Relaxed surfaces of Ta4O (C2/m)

Miller indices refer to the conventional cell with roughly a = 7.4 Å, b = 9.0 Å, c = 2.9 Å, beta = 129.5°. A slab's termination, or an adsorbate's site, needn't be the most stable one. Unless it was free, the lattice is the bulk crystal's, which may come from another functional.

A (110) slab (6 O and 24 Ta atoms), relaxed in PBEsol:
30
Lattice="5.7628 0 0 -2.255 5.432 0 0 0 29.4904" pbc="T T F"
O 5.691 0.056 7.656
Ta 0.161 1.784 8.717
Ta 2.004 4.564 8.731
Ta -0.851 4.543 8.752
Ta 2.987 1.843 8.902
Ta 0.887 3.263 10.933
Ta 3.774 3.271 10.97
Ta 2.235 0.485 11.121
Ta 5.101 0.489 11.099
O -0.596 2.4 12.298
O 2.225 2.422 12.33
Ta -0.627 4.338 13.499
Ta 2.254 4.34 13.509
Ta 0.751 1.572 13.693
Ta 3.634 1.584 13.666
Ta 5.386 0.242 15.824
Ta 2.506 0.254 15.798
Ta 1.629 2.92 15.992
Ta 4.51 2.918 15.981
O -1.223 4.835 17.16
O 1.599 4.858 17.192
Ta 1.022 1.341 18.369
Ta 3.919 1.337 18.391
Ta 2.991 3.987 18.52
Ta 0.115 3.995 18.557
Ta -1.985 5.414 20.589
Ta 1.853 2.715 20.739
Ta 3.096 0.042 20.773
Ta -1.002 2.694 20.759
O 3.329 1.77 21.835

A (110) slab (3 O and 12 Ta atoms), relaxed in PBEsol with the first 5 atoms held:
15
Lattice="2.8814 0 0 0.6264 5.432 0 0 0 28.2989" pbc="T T F"
O 2.255 2.419 12.313
Ta 2.255 4.343 13.505
Ta 0.753 1.577 13.673
Ta 2.504 0.249 15.817
Ta 1.629 2.915 15.985
O 2.875 0.114 7.666
Ta 2.07 4.503 8.724
Ta 3.057 1.777 8.776
Ta 0.888 3.29 10.957
Ta 2.234 0.5 11.117
O 1.628 4.835 17.171
Ta 1.036 1.322 18.391
Ta 2.976 3.985 18.55
Ta 1.93 2.607 20.688
Ta 0.92 5.406 20.693

A (010) slab (3 O and 12 Ta atoms), relaxed in PBEsol with the first 5 atoms held:
15
Lattice="2.8814 0 0 1.2528 5.721 0 0 0 26.4906" pbc="T T F"
Ta 0.626 2.86 12.068
Ta 0 0 12.16
O 0 0 14.423
Ta 1.502 1.6 14.423
Ta 2.632 4.121 14.423
Ta 0 0 7.539
Ta 0.626 2.86 7.618
Ta 1.999 1.255 9.802
O 0.626 2.86 9.752
Ta 2.135 4.466 9.802
Ta 0 0 16.702
Ta 0.626 2.86 16.747
Ta 1.999 1.345 18.944
Ta 2.135 4.376 18.944
O 0.626 2.86 19.647

A (310) slab (12 O and 48 Ta atoms), relaxed in PBEsol:
60
Lattice="5.7628 0 0 0.6264 14.1456 0 0 0 26.1056" pbc="T T F"
O 0.396 8.147 7.461
O 3.289 8.16 7.459
O 0.115 0.141 7.635
Ta 0.32 2.073 8.123
Ta 1.879 9.435 8.221
Ta 4.766 9.454 8.212
Ta 3.21 2.207 8.307
Ta 0.361 6.854 8.969
Ta 3.246 6.859 8.964
Ta 2.172 13.779 9.018
Ta 5.021 13.807 8.962
Ta 4.657 4.331 9.232
Ta 1.763 4.312 9.256
Ta 3.243 11.249 9.826
Ta 6.115 11.241 9.844
Ta 5.186 1.782 10.737
Ta 2.301 1.76 10.788
Ta 1.299 8.745 10.809
Ta 4.18 8.746 10.804
O 2.062 3.98 11.246
O 4.954 3.976 11.222
Ta 3.801 13.339 11.484
Ta 0.912 13.357 11.481
Ta 2.278 6.135 11.638
Ta 5.16 6.133 11.632
Ta 2.303 10.753 12.605
Ta 5.183 10.757 12.602
Ta 3.523 3.635 12.746
Ta 0.636 3.64 12.754
O 2.254 12.985 13.047
O 5.137 12.992 13.059
Ta 0.366 8.191 13.352
Ta 3.242 8.197 13.36
Ta 1.582 1.074 13.503
Ta 4.462 1.078 13.501
Ta 1.605 5.699 14.473
Ta 4.487 5.697 14.467
Ta 0.716 12.62 14.624
Ta 3.59 12.638 14.621
O 1.811 7.856 14.883
O 4.703 7.852 14.86
Ta 2.585 3.086 15.302
Ta 5.466 3.087 15.297
Ta 4.464 10.072 15.317
Ta 1.579 10.05 15.369
Ta 0.65 0.59 16.262
Ta 3.522 0.583 16.279
Ta 5.002 7.519 16.849
Ta 2.108 7.5 16.873
Ta 0.641 4.978 17.137
Ta 3.519 4.973 17.141
Ta 2.37 12.171 17.143
Ta 5.219 12.198 17.088
Ta 3.555 9.625 17.798
Ta 1.999 2.378 17.894
Ta 4.886 2.397 17.884
Ta 0.682 9.759 17.982
O 0.887 11.691 18.471
O 0.606 3.684 18.645
O 3.476 3.672 18.647

A (100) slab (6 O and 24 Ta atoms), relaxed in PBEsol:
30
Lattice="2.8814 0 0 0 9.2356 0 0 0 31.7238" pbc="T T F"
Ta 1.326 0 7.608
O 2.227 4.618 8.688
Ta 2.36 2.432 8.827
Ta 2.36 6.804 8.827
Ta 0.336 0 9.981
Ta 0.768 4.618 10.255
O 1.621 0 11.631
Ta 1.635 2.266 11.55
Ta 1.635 6.97 11.55
Ta 2.53 4.618 12.824
Ta 0.133 0 13.2
Ta 1.017 2.366 14.425
O 1.03 4.618 14.426
Ta 1.017 6.87 14.425
Ta 1.849 0 15.695
Ta 2.41 4.618 16.029
O 0.348 0 17.297
Ta 0.361 2.252 17.299
Ta 0.361 6.983 17.299
Ta 1.245 4.618 18.524
Ta 1.729 0 18.9
O 2.638 4.618 20.093
Ta 2.625 2.352 20.174
Ta 2.625 6.884 20.174
Ta 0.61 0 21.469
Ta 1.042 4.618 21.743
Ta 1.9 2.186 22.896
Ta 1.9 7.05 22.896
O 2.033 0 23.036
Ta 0.052 4.618 24.116
